Zr4CBi4 (I4/mmm)

This crystal was built from Zr4CAs4 (I4/mmm; itself a randomly generated crystal) by replacing As by Bi.

Structure relaxed by PBEsol in our DFT code. Also run on that structure: SCAN (VASP). Relaxed separately: the machine-learned potential PET-OMAD-S.

Computing times, on virtual CPUs of a shared Intel Xeon (Granite Rapids) server
Method | k-points | One run
PBEsol (our DFT code) | 6×6×6 | 99 s on 1 CPU
SCAN (VASP) | 6×6×6 | not given
HSEsol (our DFT code) | 4×4×4 | 5.3 min on 2 CPUs
PET-OMAD-S | n/a | under 1 s on 1 CPU
One run is the wall time to compute the 9-atom cell from scratch, at fixed geometry with those k-points, plus any analysis of its bands, orbitals and charges, which differs between methods.

The cell's proportions changed by 27% as it relaxed. A machine-learned potential finds that this structure, once disturbed, distorts and gains at least 419 meV per atom. The density of states is a broadened average over interpolated bands, and can be 20% or more from the value at the Fermi level itself. The formation energy's elemental references include diamond-cubic C.

The crystal is tetragonal (I4/mmm). Its primitive cell in extended XYZ format, in Å:
9
Lattice="0 -4.5757 0 -4.5757 0 0 2.2879 -2.2879 -13.5301" pbc="T T T"
C -2.288 -2.288 0
Bi -2.288 -4.576 -6.765
Bi -2.288 -2.288 -11.5
Bi 0 -2.288 -6.765
Bi 0 -4.576 -2.03
Zr -2.288 0 0
Zr -2.288 -2.288 -8.672
Zr 0 -2.288 0
Zr 0 -4.576 -4.858

Formation energy (eV/atom): PBEsol gives 0.269, PET-OMAD-S gives 0.222
Volume per atom (Å³): PBEsol gives 31.48, PET-OMAD-S gives 31.47
Density of states at E_F (states/eV per atom): PBEsol gives 0.99, SCAN gives 0.81
Highest phonon at Γ (cm⁻¹): PBEsol gives 441, PET-OMAD-S gives 349

It has no band gap in PBEsol, and the states at the Fermi level are mainly Zr d.

At 0 K, PBEsol finds almost no stiffness against one strain. In PBEsol it is unstable against its elements.